Relaxed surfaces of VGaOs2 (Fm-3m)

Miller indices refer to the conventional cell with roughly a = 6.0 Å. A slab's termination, or an adsorbate's site, needn't be the most stable one. Unless it was free, the lattice is the bulk crystal's, which may come from another functional.

A (110) slab (7 Ga, 14 Os and 7 V atoms), relaxed in r2SCAN:
28
Lattice="4.2533 0 0 0 6.015 0 0 0 27.3198" pbc="T T F"
Ga 0 3.008 6.922
V 0 0 7.394
Os 2.127 1.582 7.385
Os 2.127 4.433 7.385
Ga 2.127 0 9.41
Os 0 1.515 9.394
V 2.127 3.008 9.363
Os 0 4.5 9.394
V 0 0 11.506
Os 2.127 1.501 11.547
Ga 0 3.008 11.544
Os 2.127 4.514 11.547
Ga 2.127 0 13.66
Os 0 1.499 13.66
V 2.127 3.008 13.66
Os 0 4.517 13.66
V 0 0 15.814
Os 2.127 1.501 15.773
Ga 0 3.008 15.776
Os 2.127 4.514 15.773
Ga 2.127 0 17.91
Os 0 1.515 17.926
Os 0 4.5 17.926
V 2.127 3.008 17.957
V 0 0 19.926
Os 2.127 1.582 19.935
Os 2.127 4.433 19.935
Ga 0 3.008 20.398

A (331) slab (16 Ga, 32 Os and 16 V atoms), relaxed in r2SCAN:
64
Lattice="4.2533 0 0 0 18.5396 0 0 0 25.5996" pbc="T T F"
Ga 2.127 5.965 7.589
Ga 0 15.334 7.575
V 0 18.131 7.553
Os 2.127 16.835 7.862
Ga 2.127 0.924 8.049
Os 0 7.48 7.972
Os 0 4.94 8.502
Os 2.127 14.213 8.452
Ga 0 10.006 8.62
V 2.127 3.46 8.744
V 0 12.816 8.815
Os 0 1.903 8.938
Os 2.127 8.505 8.854
Os 2.127 11.176 9.093
Os 0 17.545 9.741
V 0 7.009 10.21
V 2.127 16.146 10.164
Os 2.127 5.377 10.402
Os 0 14.646 10.447
Ga 0 3.884 10.767
Ga 2.127 13.175 10.765
Os 2.127 2.389 10.98
Os 0 11.659 11.108
V 0 0.963 11.346
V 2.127 10.183 11.274
Os 2.127 18.077 11.732
Os 0 8.856 11.803
Ga 2.127 7.395 11.911
Ga 0 16.587 12.193
Os 0 5.911 12.511
Os 2.127 15.112 12.499
V 2.127 4.426 12.754
V 0 13.625 12.845
Os 0 2.94 13.1
Os 2.127 12.141 13.088
Ga 2.127 1.465 13.407
Ga 0 10.656 13.688
Os 2.127 9.196 13.797
Os 0 18.514 13.868
V 0 7.869 14.325
V 2.127 17.088 14.254
Os 2.127 6.393 14.492
Os 0 15.663 14.619
Ga 0 4.877 14.835
Ga 2.127 14.167 14.832
Os 2.127 3.405 15.153
Os 0 12.675 15.198
V 0 1.906 15.436
V 2.127 11.043 15.39
Os 2.127 0.507 15.859
Os 0 6.876 16.506
Os 0 9.547 16.745
Os 2.127 16.148 16.662
V 2.127 5.236 16.785
V 0 14.592 16.856
Ga 2.127 8.046 16.98
Os 0 3.838 17.148
Os 2.127 13.111 17.097
Os 2.127 10.572 17.628
Ga 0 17.128 17.551
Os 0 1.217 17.738
Ga 2.127 2.717 18.025
Ga 0 12.087 18.01
V 2.127 18.46 18.046

A (221) slab (22 Ga, 44 Os and 22 V atoms), relaxed in r2SCAN:
88
Lattice="8.5066 0 0 0 12.7598 0 0 0 25.5876" pbc="T T F"
Ga 0.005 1.549 6.989
Os 1.299 3.676 7.549
Os 7.218 3.676 7.549
Ga 4.259 2.722 7.748
V 2.13 8.864 8.093
V 6.388 8.864 8.093
Ga 2.208 6.102 8.167
Ga 6.309 6.102 8.167
Os 2.078 1.344 8.402
Os 6.439 1.344 8.402
Ga 0.005 10.202 8.41
Ga 4.259 10.252 8.406
Os 4.259 7.631 8.52
Os 0.005 7.6 8.573
V 4.259 0.063 8.932
V 0.005 12.685 8.98
Os 4.259 4.912 9.185
Os 0.005 5.154 9.186
Os 2.134 11.246 9.25
Os 6.383 11.246 9.25
V 2.132 3.56 9.733
V 6.385 3.56 9.733
Os 0.005 2.06 10.307
Os 4.259 2.124 10.311
Os 2.121 8.502 10.313
Os 6.396 8.502 10.313
Ga 2.151 0.639 10.835
Ga 6.366 0.639 10.835
V 4.259 7.103 10.842
V 0.005 7.122 10.99
Os 2.139 5.684 11.242
Os 6.378 5.684 11.242
Os 4.259 11.948 11.256
Os 0.005 11.965 11.307
Ga 0.005 4.261 11.695
Ga 4.259 4.274 11.701
V 2.126 10.609 11.745
V 6.392 10.609 11.745
Os 4.259 9.241 12.194
Os 0.005 9.251 12.238
Os 2.134 2.83 12.258
Os 6.383 2.83 12.258
V 0.005 1.436 12.731
V 4.259 1.343 12.821
Ga 2.13 7.788 12.782
Ga 6.387 7.788 12.782
Os 4.259 6.322 13.322
Os 2.127 12.737 13.307
Os 6.39 12.737 13.307
Os 0.005 6.329 13.375
V 2.122 4.955 13.79
V 6.396 4.955 13.79
Ga 0.005 11.293 13.852
Ga 4.259 11.33 13.868
Os 4.259 3.572 14.231
Os 0.005 3.612 14.301
Os 2.132 9.893 14.324
Os 6.385 9.893 14.324
V 4.259 8.491 14.557
Ga 2.109 2.15 14.723
Ga 6.409 2.15 14.723
V 0.005 8.495 14.744
Os 2.11 7.071 15.25
Os 6.407 7.071 15.25
Os 0.005 0.675 15.26
Os 4.259 0.785 15.274
V 2.131 12.009 15.835
V 6.387 12.009 15.835
Ga 4.259 5.566 16.075
Os 2.076 4.289 16.288
Os 6.441 4.289 16.288
Os 4.259 10.464 16.372
Os 0.005 10.652 16.373
V 0.005 2.72 16.641
V 4.259 2.936 16.613
Os 4.259 7.996 16.956
Os 0.005 7.881 17.079
Os 2.198 1.481 17.172
Os 6.319 1.481 17.172
Ga 0.005 5.31 17.237
Ga 2.054 9.438 17.365
Ga 6.463 9.438 17.365
V 2.216 6.631 17.467
V 6.301 6.631 17.467
Ga 0.005 0.092 17.824
Os 2.96 11.91 18.026
Os 5.558 11.91 18.026
Ga 4.259 1.277 18.584

A (111) slab (8 Ga, 16 Os and 8 V atoms), relaxed in r2SCAN with the first 14 atoms held:
32
Lattice="4.2533 0 0 0 7.3669 0 0 0 28.4511" pbc="T T F"
Ga 2.127 1.228 11.621
Ga 0 4.911 11.621
Os 0 0 12.489
Os 2.127 3.683 12.489
V 0 2.456 13.357
V 2.127 6.139 13.357
Os 2.127 1.228 14.226
Os 0 4.911 14.226
Ga 0 0 15.094
Ga 2.127 3.683 15.094
Os 0 2.456 15.962
Os 2.127 6.139 15.962
V 2.127 1.228 16.83
V 0 4.911 16.83
Os 0 0.031 7.729
Ga 2.127 5.87 7.988
Ga 0 2.576 8.105
Os 2.127 1.178 8.99
Os 0 4.907 9.073
V 2.127 3.6 9.742
V 0 0.044 9.954
Os 0 2.466 10.798
Os 2.127 6.123 10.797
Os 0 0.026 17.665
Os 2.127 3.651 17.733
Ga 2.127 6.112 18.495
Ga 0 2.409 18.898
Os 2.127 1.197 19.455
Os 0 4.876 19.511
V 2.127 3.635 20.118
V 0 7.26 20.139
Os 2.127 6.379 20.946
